Relaxed structures from a DFT study of B substituting for Si at the coincidence interface of B20 CoSi(001) with Ta-terminated WC-type TaN(0001)

They can include metastable forms and reference structures, such as a clean host or a free molecule. Learned potentials proposed many of the starting structures, and made any amorphous part.

A periodic cell (BCo80N63Si79Ta84), relaxed in r2SCAN with the first 74 atoms held:
307
Lattice="8.7644 0 0 -4.3822 17.5288 0 -0.3116 -1.0505 22.454" pbc="T T T"
Co 3.882 3.992 0.503
Co -0.502 4.121 0.508
Co 3.947 8.681 0.545
Co -0.561 8.758 0.528
Si 7.466 1.862 0.631
Si 3.067 6.29 0.577
Si -1.336 6.476 0.585
Si 2.982 1.716 0.663
Si 3.086 10.933 0.671
Si -1.466 11.014 0.71
Co -0.606 13.179 0.732
Co -0.593 17.106 0.742
Co 4.016 17.264 0.721
Co 4.055 13.082 0.756
Si 3.081 15.164 0.82
Si 1.692 13.062 0.906
Si -1.637 15.138 0.925
Si 1.684 17.248 0.906
Si 1.688 8.6 0.998
Si 1.69 4.043 1.128
Si 6.053 4.155 1.085
Co 0.833 6.434 1.306
Co 5.19 6.435 1.349
Si 6.054 8.641 1.275
Co 0.816 10.894 1.315
Co 5.2 1.917 1.366
Co 0.803 1.946 1.489
Co 0.853 15.151 1.524
Si -2.711 17.23 1.525
Co 5.17 10.843 1.577
Si -2.705 12.961 1.594
Co -3.662 15.147 1.78
N -0.018 4.941 19.437
N -0.019 -0.039 19.543
N 2.909 -0.026 19.532
N 5.828 0.007 19.532
N 7.292 2.448 19.5
N 1.429 2.474 19.473
N 4.379 2.505 19.486
N 2.913 4.954 19.464
N 5.825 4.983 19.461
N -1.473 7.415 19.494
N 1.437 7.44 19.463
N 4.38 7.473 19.518
N 0.001 9.927 19.483
N 2.921 9.933 19.542
N -2.922 9.959 19.544
N -1.463 12.439 19.6
N 1.44 12.474 19.552
N 4.381 12.469 19.633
N -2.93 14.991 19.624
N 0.008 15.025 19.561
N 2.909 14.967 19.618
Ta -1.467 4.138 20.834
Ta 2.89 1.722 20.862
Ta 2.886 6.648 20.875
Ta -1.422 9.074 20.869
Ta 4.372 -0.806 21.004
Ta 7.263 -0.847 20.96
Ta 0.023 1.628 21.005
Ta 5.803 1.726 21.044
Ta 1.437 4.118 21.017
Ta 4.364 4.226 20.956
Ta 0.008 6.552 20.969
Ta 5.821 6.644 21.05
Ta 1.441 9.048 21.025
Ta 4.381 9.159 21.033
Ta 0.008 11.543 21.02
Ta 2.894 11.606 20.99
Ta -1.439 14.159 20.99
Ta 1.46 -0.855 21.132
Ta 1.414 14.095 21.057
Ta -2.907 11.592 21.153
Ta 4.412 14.145 21.185
Co -1.399 5.434 2.618
Co 2.997 5.396 2.648
Co 7.341 0.99 2.733
Si 3.889 3.237 2.733
Si -0.53 3.274 2.734
Si -0.489 7.726 2.716
Si 3.86 7.703 2.726
Co 2.949 9.836 2.71
Co -1.385 9.886 2.75
Co 3.025 1.007 2.821
Si -0.465 12.098 2.875
Si 3.824 12.076 2.92
Co 2.94 14.158 2.888
Si -0.483 16.387 2.948
Co -1.384 14.204 2.984
Si 3.797 16.434 2.971
Si 0.854 5.48 3.461
Si 5.244 5.478 3.479
Si 0.843 9.89 3.54
Si 5.246 1.049 3.583
Si 0.833 1.073 3.637
Co 1.744 3.213 3.603
Co 6.116 3.208 3.58
Co 1.731 7.639 3.594
Co 6.123 7.641 3.586
Si 5.231 9.872 3.632
Si 0.85 14.216 3.715
Co -2.649 11.998 3.795
Co 1.712 11.991 3.796
Si -3.555 14.227 3.827
Co 1.715 16.343 3.813
Co -2.653 16.362 3.832
Co -0.463 4.161 4.836
Co 3.943 4.156 4.843
Si -1.327 6.308 4.882
Si 3.053 6.301 4.879
Co 3.921 8.537 4.906
Co -0.469 8.553 4.894
Co 3.934 -0.228 5.045
Co 8.289 -0.227 5.047
Si 3.046 1.909 4.98
Si 7.419 1.91 4.969
Si -1.328 10.675 5.063
Si 3.034 10.661 5.056
Co -0.466 12.905 5.094
Co 3.9 12.895 5.093
Si 3.026 15.046 5.157
Si -1.339 15.057 5.167
Si 1.665 4.118 5.691
Si 6.078 4.101 5.704
Co 0.791 6.352 5.745
Co 0.789 1.964 5.827
Co 5.215 1.961 5.83
Co 5.204 6.353 5.763
Si 1.667 8.487 5.761
Si 6.076 8.48 5.786
Si 1.651 -0.272 5.908
Co 0.786 10.705 5.932
Co 5.175 10.712 5.942
Si 1.674 17.239 5.909
Si -2.711 12.85 5.962
Si 1.668 12.843 5.952
Co -3.601 15.111 6.031
Co 0.799 15.094 6.01
Si 3.888 3.289 7.048
Co -1.367 5.402 7.003
Co 2.994 5.419 6.99
Co 2.987 1.06 7.136
Co 7.379 1.06 7.143
Si 3.887 7.639 7.133
Si -0.518 3.282 7.162
Si -0.521 7.624 7.193
Co -1.396 9.755 7.192
Co 2.977 9.756 7.17
Si -0.522 12.01 7.34
Co -1.415 14.181 7.303
Co 2.974 14.172 7.295
Si -0.512 16.441 7.302
Si 3.858 12.006 7.355
Si 3.86 16.456 7.382
Co 1.729 3.261 7.89
Si 0.815 5.435 7.872
Si 5.333 5.454 7.878
Si 0.798 1.154 8.033
Si 5.265 1.159 8.005
Co 6.172 3.242 8.037
Co 1.697 7.57 7.962
Co 6.152 7.53 8.062
Si 0.823 9.777 8.051
Si 5.254 9.802 8.053
Si 0.849 14.238 8.147
Co 1.717 11.922 8.171
Co -2.652 11.952 8.204
Si -3.565 14.256 8.161
Co -2.671 16.45 8.16
Co 1.753 16.404 8.195
Co 4.015 4.19 9.079
Si 3.058 2.032 9.315
Co -0.527 4.192 9.322
Si 3.065 6.27 9.264
Co 3.932 8.467 9.3
Co 3.936 -0.087 9.354
Co -0.492 8.445 9.437
Co -0.488 12.949 9.489
Co 3.872 12.937 9.53
Co 8.264 -0.062 9.586
Si -1.357 15.183 9.614
Si 3.028 10.566 9.663
Si -1.347 10.663 9.735
Si 3.007 15.112 9.848
Si 7.38 2.153 9.92
Si 1.98 4.215 9.925
B 5.905 4.189 9.903
Si -1.395 6.194 9.888
Co 0.931 2.24 10.143
Co 0.92 6.174 10.066
Co 5.105 6.161 10.121
Si 1.766 8.283 10.111
Si 6.006 -0.041 10.215
Si 1.768 0.052 10.171
Co 5.099 2.276 10.151
Si 6.007 8.346 10.18
Si -2.723 12.971 10.249
Co 0.835 10.5 10.3
Co 5.208 10.623 10.306
Si 1.635 12.789 10.252
Co 0.754 15.203 10.313
Co -3.517 15.266 10.331
Ta 7.243 4.078 12.095
Ta 4.332 4.166 12.054
Ta 2.891 6.67 12.131
Ta 2.891 1.596 12.155
Ta -1.446 9.261 12.228
Ta -1.46 14.175 12.249
Ta -0.037 1.54 12.267
Ta 5.839 1.592 12.328
Ta 1.383 4.149 12.282
Ta -0.032 6.696 12.256
Ta 5.847 6.702 12.319
Ta 4.331 9.161 12.253
Ta 2.927 11.648 12.261
Ta -0.001 11.761 12.311
Ta 4.356 14.083 12.332
Ta 2.924 16.575 12.284
Ta -0.018 16.681 12.276
Ta 1.462 9.246 12.398
Ta -2.939 11.671 12.446
Ta 1.48 14.178 12.418
Ta -2.974 16.599 12.433
N 2.898 4.978 13.635
N 5.813 4.965 13.635
N 1.433 2.43 13.684
N 4.35 2.464 13.657
N 7.292 2.468 13.715
N -0.057 5.008 13.686
N -1.476 7.53 13.734
N 1.442 7.488 13.722
N 4.367 7.49 13.729
N -0.022 -0.081 13.817
N 5.822 -0.078 13.769
N 2.899 -0.047 13.76
N -0.023 10.03 13.777
N 2.926 9.998 13.791
N 5.828 9.976 13.773
N -1.466 12.511 13.819
N 1.449 12.478 13.813
N -2.933 14.941 13.811
N -0.017 14.997 13.783
N 2.929 14.962 13.84
N 4.38 12.469 13.853
Ta 2.902 1.631 15.135
Ta 1.434 4.134 15.122
Ta 4.359 4.134 15.086
Ta 7.279 4.136 15.106
Ta -0.021 6.649 15.145
Ta 2.904 6.64 15.121
Ta -0.021 1.626 15.171
Ta 5.822 1.628 15.169
Ta 5.824 6.643 15.153
Ta 1.448 9.147 15.207
Ta 4.371 9.144 15.194
Ta -1.473 9.153 15.183
Ta -0.011 11.659 15.231
Ta 2.913 11.651 15.234
Ta -1.469 14.153 15.236
Ta -2.934 16.645 15.244
Ta 2.906 16.648 15.223
Ta -0.016 16.655 15.205
Ta -2.928 11.65 15.265
Ta 1.451 14.149 15.258
Ta 4.374 14.143 15.266
N 2.907 -0.039 16.647
N 1.442 2.466 16.594
N 4.363 2.472 16.585
N 7.285 2.462 16.599
N -0.019 4.964 16.573
N 2.904 4.964 16.563
N 5.82 4.965 16.569
N -1.478 7.466 16.607
N 1.448 7.465 16.602
N 4.367 7.469 16.608
N -0.01 9.976 16.647
N -0.015 -0.045 16.664
N 5.827 -0.038 16.65
N 2.916 9.975 16.658
N 5.829 9.973 16.662
N -1.471 12.484 16.698
N 1.454 12.479 16.689
N 4.374 12.48 16.713
N -2.932 14.978 16.709
N -0.013 14.988 16.685
N 2.915 14.979 16.703
Ta 2.906 1.636 18.041
Ta -1.481 4.13 18.011
Ta 1.445 4.133 18.035
Ta 4.366 4.139 18.023
Ta -0.015 6.623 18.04
Ta 2.909 6.628 18.029
Ta -0.018 1.627 18.071
Ta 5.826 1.638 18.073
Ta 5.825 6.632 18.058
Ta -1.473 9.126 18.066
Ta 1.455 9.129 18.086
Ta 4.375 9.135 18.101
Ta -0.007 11.637 18.12
Ta 2.916 11.638 18.132
Ta -1.468 14.149 18.148
Ta 1.452 14.15 18.146
Ta -2.935 16.655 18.143
Ta -0.012 16.667 18.108
Ta 2.908 16.655 18.116
Ta -2.93 11.641 18.164
Ta 4.375 14.145 18.187

A periodic cell (BCo80N63Si79Ta84), relaxed in r2SCAN with the first 74 atoms held:
307
Lattice="8.7644 0 0 -4.3822 17.5288 0 -0.3116 -1.0505 22.454" pbc="T T T"
Co 3.882 3.992 0.503
Co -0.502 4.121 0.508
Co 3.947 8.681 0.545
Co -0.561 8.758 0.528
Si 7.466 1.862 0.631
Si 3.067 6.29 0.577
Si -1.336 6.476 0.585
Si 2.982 1.716 0.663
Si 3.086 10.933 0.671
Si -1.466 11.014 0.71
Co -0.606 13.179 0.732
Co -0.593 17.106 0.742
Co 4.016 17.264 0.721
Co 4.055 13.082 0.756
Si 3.081 15.164 0.82
Si 1.692 13.062 0.906
Si -1.637 15.138 0.925
Si 1.684 17.248 0.906
Si 1.688 8.6 0.998
Si 1.69 4.043 1.128
Si 6.053 4.155 1.085
Co 0.833 6.434 1.306
Co 5.19 6.435 1.349
Si 6.054 8.641 1.275
Co 0.816 10.894 1.315
Co 5.2 1.917 1.366
Co 0.803 1.946 1.489
Co 0.853 15.151 1.524
Si -2.711 17.23 1.525
Co 5.17 10.843 1.577
Si -2.705 12.961 1.594
Co -3.662 15.147 1.78
N -0.018 4.941 19.437
N -0.019 -0.039 19.543
N 2.909 -0.026 19.532
N 5.828 0.007 19.532
N 7.292 2.448 19.5
N 1.429 2.474 19.473
N 4.379 2.505 19.486
N 2.913 4.954 19.464
N 5.825 4.983 19.461
N -1.473 7.415 19.494
N 1.437 7.44 19.463
N 4.38 7.473 19.518
N 0.001 9.927 19.483
N 2.921 9.933 19.542
N -2.922 9.959 19.544
N -1.463 12.439 19.6
N 1.44 12.474 19.552
N 4.381 12.469 19.633
N -2.93 14.991 19.624
N 0.008 15.025 19.561
N 2.909 14.967 19.618
Ta -1.467 4.138 20.834
Ta 2.89 1.722 20.862
Ta 2.886 6.648 20.875
Ta -1.422 9.074 20.869
Ta 4.372 -0.806 21.004
Ta 7.263 -0.847 20.96
Ta 0.023 1.628 21.005
Ta 5.803 1.726 21.044
Ta 1.437 4.118 21.017
Ta 4.364 4.226 20.956
Ta 0.008 6.552 20.969
Ta 5.821 6.644 21.05
Ta 1.441 9.048 21.025
Ta 4.381 9.159 21.033
Ta 0.008 11.543 21.02
Ta 2.894 11.606 20.99
Ta -1.439 14.159 20.99
Ta 1.46 -0.855 21.132
Ta 1.414 14.095 21.057
Ta -2.907 11.592 21.153
Ta 4.412 14.145 21.185
Co -1.403 5.44 2.617
Co 2.99 5.402 2.647
Co 7.337 0.994 2.735
Si 3.883 3.24 2.732
Si -0.535 3.278 2.734
Si -0.493 7.737 2.712
Si 3.857 7.714 2.721
Co 2.945 9.85 2.712
Co 3.019 1.01 2.822
Co -1.387 9.899 2.752
Si -0.465 12.11 2.88
Si 3.823 12.087 2.925
Co 2.936 14.165 2.893
Co -1.387 14.21 2.99
Si -0.486 16.39 2.952
Si 3.794 16.436 2.974
Si 0.847 5.491 3.46
Si 5.239 5.488 3.475
Si 0.84 9.912 3.538
Si 0.827 1.078 3.639
Si 5.241 1.053 3.585
Co 1.736 3.222 3.601
Co 6.11 3.216 3.579
Co 1.723 7.659 3.586
Co 6.119 7.659 3.58
Si 5.23 9.893 3.634
Si 0.847 14.229 3.729
Co -2.652 12.018 3.802
Co 1.707 12.013 3.807
Si -3.558 14.238 3.836
Co 1.71 16.348 3.822
Co -2.656 16.366 3.839
Co -0.476 4.177 4.834
Co 3.93 4.169 4.836
Si -1.337 6.325 4.876
Si 3.039 6.319 4.862
Co -0.475 8.579 4.886
Co 3.909 8.565 4.894
Si 3.035 1.918 4.976
Si 7.41 1.921 4.97
Co 3.925 -0.222 5.051
Co 8.282 -0.216 5.05
Si -1.326 10.707 5.067
Si 3.031 10.692 5.058
Co -0.465 12.927 5.113
Co 3.893 12.916 5.106
Si -1.344 15.064 5.19
Si 3.016 15.057 5.178
Si 1.649 4.136 5.685
Si 6.066 4.12 5.7
Co 0.779 6.379 5.736
Co 5.188 6.385 5.732
Si 1.66 8.522 5.747
Co 0.778 1.983 5.83
Co 5.2 1.97 5.823
Si 6.068 8.519 5.773
Si 1.64 -0.263 5.912
Co 0.785 10.751 5.943
Co 5.165 10.755 5.944
Si 1.665 17.247 5.915
Si -2.71 12.876 5.982
Si 1.666 12.868 5.986
Co -3.61 15.117 6.049
Co 0.796 15.098 6.048
Si 3.866 3.305 7.04
Co -1.389 5.44 7.001
Co 2.976 5.447 6.97
Co 2.962 1.08 7.135
Co 7.37 1.077 7.142
Si 3.871 7.685 7.101
Si -0.53 3.314 7.162
Si -0.535 7.662 7.175
Co -1.394 9.798 7.183
Co 2.959 9.809 7.168
Co -1.398 14.184 7.346
Co 2.97 14.184 7.337
Si -0.522 16.449 7.311
Si -0.495 12.048 7.402
Si 3.844 12.046 7.406
Si 3.855 16.472 7.39
Si 5.275 5.514 7.828
Co 1.703 3.3 7.897
Si 0.797 5.479 7.869
Co 1.68 7.617 7.934
Si 0.784 1.179 8.038
Si 5.247 1.168 7.993
Co 6.148 3.251 7.988
Co 6.132 7.589 8.027
Si 0.816 9.821 8.043
Si 5.258 9.858 8.035
Co -2.638 11.991 8.23
Si -3.58 14.255 8.188
Si 0.876 14.253 8.243
Co 1.748 16.436 8.198
Co -2.68 16.464 8.161
Co 1.705 11.972 8.297
Co 3.971 4.231 9.059
Si 3.027 6.314 9.202
Co 3.922 8.542 9.24
Co 3.89 -0.058 9.327
Si 3.02 2.06 9.321
Co -0.521 4.248 9.348
Co -0.497 8.497 9.42
Co 8.255 -0.056 9.58
Si -1.347 15.193 9.61
Si 3.029 10.631 9.659
Co -0.339 12.94 9.655
Co 3.812 12.976 9.655
Si -1.347 10.694 9.763
Si 7.387 2.136 9.921
Si 1.955 4.268 9.937
Si -1.371 6.343 9.866
Si 2.971 15.116 9.89
Si 6.001 4.304 10.024
Co 5.052 2.199 10.133
Co 0.931 6.257 10.077
Co 5.017 6.361 10.075
Si 1.808 8.344 10.078
Si 5.984 -0.002 10.213
Si 1.744 0.072 10.174
Co 0.914 2.273 10.154
Si 5.994 8.422 10.153
Si -2.713 12.996 10.249
Co 0.842 10.495 10.301
Co 5.2 10.651 10.302
Co -3.512 15.277 10.327
Co 0.72 15.358 10.324
B 1.564 12.419 10.365
Ta 4.344 4.154 12.112
Ta 2.895 6.62 12.129
Ta 2.903 1.599 12.161
Ta 7.32 4.053 12.238
Ta 4.32 9.132 12.226
Ta -1.449 9.241 12.232
Ta 2.91 11.626 12.228
Ta -1.441 14.176 12.235
Ta -0.019 1.526 12.275
Ta 5.848 1.597 12.337
Ta 1.397 4.137 12.304
Ta 5.872 6.643 12.291
Ta -0.046 6.654 12.278
Ta 0.005 11.745 12.29
Ta 1.495 14.118 12.268
Ta 4.358 14.081 12.318
Ta 2.925 16.575 12.275
Ta -0.012 16.684 12.288
Ta 1.445 9.21 12.394
Ta -2.939 11.657 12.43
Ta -2.964 16.597 12.436
N 1.444 2.42 13.702
N 4.36 2.454 13.678
N 5.827 4.945 13.675
N -0.037 4.989 13.736
N 2.906 4.97 13.663
N -1.476 7.511 13.735
N 1.444 7.468 13.721
N 4.373 7.471 13.704
N 0 14.985 13.745
N -0.015 -0.094 13.819
N 2.903 -0.054 13.769
N 5.829 -0.084 13.769
N 7.305 2.443 13.755
N -0.023 10.012 13.772
N 2.922 9.978 13.768
N 5.827 9.963 13.76
N -1.465 12.502 13.8
N 1.448 12.464 13.774
N 4.379 12.457 13.831
N -2.928 14.934 13.802
N 2.919 14.945 13.793
Ta 2.908 1.619 15.145
Ta 1.444 4.123 15.143
Ta 4.366 4.125 15.108
Ta 7.287 4.123 15.146
Ta 2.91 6.633 15.123
Ta -0.013 1.611 15.184
Ta 5.828 1.614 15.181
Ta -0.016 6.641 15.159
Ta 5.827 6.634 15.152
Ta -1.474 9.144 15.179
Ta 1.45 9.138 15.201
Ta 4.372 9.135 15.18
Ta -0.01 11.649 15.215
Ta 2.913 11.641 15.213
Ta -1.464 14.143 15.22
Ta 1.453 14.138 15.213
Ta 4.373 14.132 15.248
Ta -2.93 16.633 15.245
Ta -0.01 16.641 15.2
Ta 2.908 16.632 15.213
Ta -2.929 11.642 15.252
N 2.911 -0.049 16.648
N 7.289 2.449 16.614
N 1.447 2.456 16.604
N 4.368 2.462 16.596
N -0.011 4.958 16.591
N 2.909 4.96 16.575
N 5.823 4.962 16.583
N -1.478 7.462 16.608
N 1.451 7.462 16.604
N 4.37 7.466 16.604
N -0.009 9.972 16.64
N 2.917 9.97 16.649
N -0.013 -0.057 16.665
N 5.831 -0.05 16.651
N 5.828 9.968 16.655
N -1.47 12.478 16.687
N 1.455 12.476 16.67
N 4.373 12.473 16.701
N -2.931 14.968 16.7
N -0.007 14.976 16.671
N 2.913 14.968 16.687
Ta 2.908 1.629 18.045
Ta -1.479 4.126 18.023
Ta 1.448 4.129 18.043
Ta 4.369 4.136 18.031
Ta -0.013 6.622 18.044
Ta 2.911 6.627 18.03
Ta -0.016 1.62 18.076
Ta 5.828 1.63 18.078
Ta 5.826 6.631 18.061
Ta -1.473 9.126 18.063
Ta 1.455 9.129 18.083
Ta 4.375 9.134 18.096
Ta -0.006 11.635 18.112
Ta 2.916 11.636 18.123
Ta -1.466 14.144 18.141
Ta 1.452 14.144 18.133
Ta -2.934 16.648 18.142
Ta 2.909 16.647 18.113
Ta -0.01 16.66 18.105
Ta -2.93 11.638 18.158
Ta 4.375 14.14 18.179

A periodic cell (BCo80N63Si79Ta84), relaxed in r2SCAN with the first 74 atoms held:
307
Lattice="8.7644 0 0 -4.3822 17.5288 0 -0.3116 -1.0505 22.454" pbc="T T T"
Co 3.882 3.992 0.503
Co -0.502 4.121 0.508
Co 3.947 8.681 0.545
Co -0.561 8.758 0.528
Si 7.466 1.862 0.631
Si 3.067 6.29 0.577
Si -1.336 6.476 0.585
Si 2.982 1.716 0.663
Si 3.086 10.933 0.671
Si -1.466 11.014 0.71
Co -0.606 13.179 0.732
Co -0.593 17.106 0.742
Co 4.016 17.264 0.721
Co 4.055 13.082 0.756
Si 3.081 15.164 0.82
Si 1.692 13.062 0.906
Si -1.637 15.138 0.925
Si 1.684 17.248 0.906
Si 1.688 8.6 0.998
Si 1.69 4.043 1.128
Si 6.053 4.155 1.085
Co 0.833 6.434 1.306
Co 5.19 6.435 1.349
Si 6.054 8.641 1.275
Co 0.816 10.894 1.315
Co 5.2 1.917 1.366
Co 0.803 1.946 1.489
Co 0.853 15.151 1.524
Si -2.711 17.23 1.525
Co 5.17 10.843 1.577
Si -2.705 12.961 1.594
Co -3.662 15.147 1.78
N -0.018 4.941 19.437
N -0.019 -0.039 19.543
N 2.909 -0.026 19.532
N 5.828 0.007 19.532
N 7.292 2.448 19.5
N 1.429 2.474 19.473
N 4.379 2.505 19.486
N 2.913 4.954 19.464
N 5.825 4.983 19.461
N -1.473 7.415 19.494
N 1.437 7.44 19.463
N 4.38 7.473 19.518
N 0.001 9.927 19.483
N 2.921 9.933 19.542
N -2.922 9.959 19.544
N -1.463 12.439 19.6
N 1.44 12.474 19.552
N 4.381 12.469 19.633
N -2.93 14.991 19.624
N 0.008 15.025 19.561
N 2.909 14.967 19.618
Ta -1.467 4.138 20.834
Ta 2.89 1.722 20.862
Ta 2.886 6.648 20.875
Ta -1.422 9.074 20.869
Ta 4.372 -0.806 21.004
Ta 7.263 -0.847 20.96
Ta 0.023 1.628 21.005
Ta 5.803 1.726 21.044
Ta 1.437 4.118 21.017
Ta 4.364 4.226 20.956
Ta 0.008 6.552 20.969
Ta 5.821 6.644 21.05
Ta 1.441 9.048 21.025
Ta 4.381 9.159 21.033
Ta 0.008 11.543 21.02
Ta 2.894 11.606 20.99
Ta -1.439 14.159 20.99
Ta 1.46 -0.855 21.132
Ta 1.414 14.095 21.057
Ta -2.907 11.592 21.153
Ta 4.412 14.145 21.185
Co -1.407 5.442 2.617
Co 2.986 5.405 2.648
Co 7.334 1.005 2.736
Si 3.881 3.247 2.734
Si -0.537 3.284 2.735
Si -0.5 7.737 2.708
Si 3.851 7.713 2.715
Co -1.394 9.901 2.745
Co 2.939 9.851 2.704
Co 3.015 1.021 2.823
Si -0.475 12.116 2.868
Si 3.822 12.094 2.911
Co 2.932 14.175 2.886
Si -0.489 16.403 2.947
Co -1.394 14.222 2.981
Si 3.795 16.449 2.967
Si 0.842 5.497 3.461
Si 5.234 5.494 3.477
Si 0.831 9.915 3.527
Si 0.825 1.096 3.64
Si 5.238 1.072 3.586
Co 1.731 3.235 3.604
Co 6.105 3.231 3.584
Co 1.715 7.66 3.573
Co 6.112 7.66 3.575
Si 5.224 9.895 3.624
Si 0.84 14.246 3.713
Co -2.661 12.026 3.787
Co 1.7 12.026 3.772
Si -3.561 14.251 3.826
Co -2.662 16.389 3.83
Co 1.707 16.373 3.806
Co -0.484 4.192 4.839
Co 3.925 4.182 4.842
Si -1.348 6.335 4.88
Si 3.031 6.329 4.863
Co -0.494 8.585 4.875
Co 3.907 8.564 4.874
Co 3.916 -0.195 5.043
Co 8.275 -0.192 5.041
Si 3.031 1.94 4.982
Si 7.405 1.944 4.975
Si -1.346 10.711 5.049
Si 3.023 10.699 5.019
Co -0.485 12.941 5.079
Co 3.89 12.925 5.079
Si 3.015 15.079 5.143
Si -1.353 15.089 5.164
Si 6.061 4.139 5.711
Si 1.644 4.156 5.691
Co 0.766 6.391 5.736
Co 5.179 6.398 5.738
Si 1.641 8.529 5.72
Co 0.773 2.01 5.835
Co 5.193 1.992 5.832
Si 6.053 8.53 5.769
Si 6.042 -0.252 5.904
Si 1.637 -0.23 5.906
Co 0.765 10.756 5.892
Co 5.154 10.763 5.913
Si 1.651 12.889 5.927
Si -2.731 12.889 5.963
Co 0.783 15.139 6.002
Co -3.616 15.154 6.017
Co -1.396 5.466 7.016
Co 2.972 5.466 6.976
Co 2.962 1.106 7.146
Co 7.361 1.104 7.145
Si 3.865 3.327 7.055
Si 3.869 7.715 7.11
Co 2.94 9.802 7.089
Si -0.534 3.342 7.178
Si -0.551 7.698 7.172
Co -1.431 9.817 7.166
Si -0.544 12.059 7.335
Co -1.426 14.222 7.301
Co 2.949 14.219 7.264
Si -0.533 16.478 7.302
Si 3.817 12.019 7.382
Si 3.839 16.497 7.368
Si 5.267 5.542 7.839
Co 1.7 3.332 7.914
Si 0.79 5.512 7.879
Co 1.67 7.643 7.903
Si 0.782 1.209 8.036
Si 5.241 1.182 8.007
Co 6.145 3.276 8.008
Co 6.109 7.627 8.04
Si 0.827 9.888 8.019
Si 5.195 9.897 8.034
Co 1.666 12.03 8.111
Si -3.566 14.32 8.138
Si 0.827 14.273 8.143
Co -2.664 11.993 8.209
Co 1.727 16.439 8.183
Co -2.687 16.495 8.158
Co 3.966 4.259 9.073
Si 3.025 6.364 9.194
Si 3.019 2.08 9.334
Co 3.902 8.605 9.296
Co 3.89 -0.064 9.358
Co -0.513 4.29 9.38
Co -0.523 8.588 9.406
Co 3.877 13.078 9.445
Co 8.242 -0.019 9.544
Co -0.497 12.979 9.532
Si -1.371 15.216 9.623
Si 2.993 15.162 9.833
Si 7.381 2.157 9.916
Si 1.949 4.318 9.948
Si -1.377 6.403 9.852
Si -1.378 10.759 9.867
Si 6.002 4.345 10.039
Si 1.754 8.431 9.974
Co 5.053 2.215 10.142
Co 0.935 6.341 10.093
Co 5.009 6.399 10.081
Si 5.983 -0.029 10.211
Si 1.717 0.09 10.182
Co 0.913 2.298 10.164
Si 5.982 8.485 10.155
Co 0.933 10.593 10.248
Si 1.702 12.8 10.205
Si -2.784 13.004 10.247
Co 5.05 10.723 10.27
Co 0.745 15.222 10.319
Co -3.53 15.327 10.337
B 3.005 10.023 10.515
Ta 4.349 4.14 12.121
Ta 2.906 6.586 12.134
Ta 2.907 1.584 12.164
Ta 7.319 4.035 12.246
Ta 4.34 9.101 12.247
Ta -1.431 9.207 12.249
Ta -1.447 14.155 12.237
Ta -0.017 1.506 12.273
Ta 5.849 1.58 12.335
Ta 1.389 4.118 12.308
Ta -0.047 6.63 12.29
Ta 5.883 6.621 12.289
Ta 2.922 11.616 12.254
Ta 0.015 11.715 12.295
Ta 4.355 14.066 12.317
Ta 2.932 16.563 12.274
Ta -0.006 16.668 12.287
Ta 1.485 9.181 12.361
Ta -2.93 11.631 12.419
Ta 1.485 14.159 12.404
Ta -2.955 16.579 12.441
N 1.447 2.407 13.704
N 4.363 2.441 13.681
N 5.829 4.93 13.682
N -0.034 4.971 13.746
N 2.907 4.957 13.668
N 4.381 7.446 13.714
N -1.468 7.495 13.744
N 1.447 7.454 13.722
N -0.007 -0.105 13.822
N 2.911 -0.065 13.771
N 5.831 -0.094 13.773
N 7.307 2.428 13.758
N 5.839 9.95 13.768
N -0.005 10.003 13.764
N 2.935 9.963 13.764
N 4.389 12.445 13.833
N -1.459 12.489 13.795
N 1.455 12.459 13.802
N -2.927 14.919 13.806
N 2.934 14.945 13.827
N -0.012 14.977 13.779
Ta 2.911 1.611 15.147
Ta 1.447 4.113 15.146
Ta 4.368 4.114 15.112
Ta 2.913 6.623 15.125
Ta -0.01 1.602 15.186
Ta 5.83 1.605 15.183
Ta 7.289 4.112 15.15
Ta -0.011 6.631 15.164
Ta 5.831 6.623 15.156
Ta -1.466 9.134 15.182
Ta 1.456 9.128 15.194
Ta 4.38 9.122 15.186
Ta -0.003 11.639 15.219
Ta 2.92 11.631 15.222
Ta -1.463 14.133 15.228
Ta -2.926 16.624 15.249
Ta -0.01 16.636 15.209
Ta 2.913 16.627 15.222
Ta -2.922 11.631 15.251
Ta 1.456 14.13 15.25
Ta 4.38 14.122 15.256
N 1.449 2.45 16.607
N 7.292 2.443 16.617
N 4.37 2.456 16.598
N -0.009 4.951 16.594
N 2.911 4.953 16.578
N 5.825 4.955 16.586
N -1.475 7.455 16.611
N 1.454 7.456 16.604
N 4.374 7.457 16.607
N -0.003 9.964 16.641
N 2.92 9.962 16.65
N -0.01 -0.062 16.669
N 2.912 -0.054 16.652
N 5.833 -0.054 16.654
N 5.834 9.961 16.657
N -1.467 12.469 16.689
N 1.459 12.465 16.681
N 4.378 12.465 16.705
N -2.929 14.962 16.705
N -0.009 14.972 16.682
N 2.92 14.964 16.699
Ta 2.909 1.626 18.047
Ta -1.478 4.122 18.024
Ta 1.449 4.126 18.045
Ta 4.37 4.133 18.033
Ta -0.011 6.619 18.046
Ta 2.913 6.623 18.031
Ta -0.015 1.617 18.078
Ta 5.829 1.628 18.08
Ta 5.828 6.628 18.062
Ta -1.47 9.121 18.064
Ta 1.457 9.125 18.083
Ta 4.377 9.13 18.098
Ta -0.005 11.631 18.115
Ta 2.919 11.631 18.126
Ta -1.465 14.139 18.145
Ta 1.454 14.141 18.142
Ta -2.933 16.645 18.145
Ta 2.91 16.645 18.117
Ta -0.009 16.658 18.109
Ta -2.928 11.634 18.159
Ta 4.377 14.137 18.184
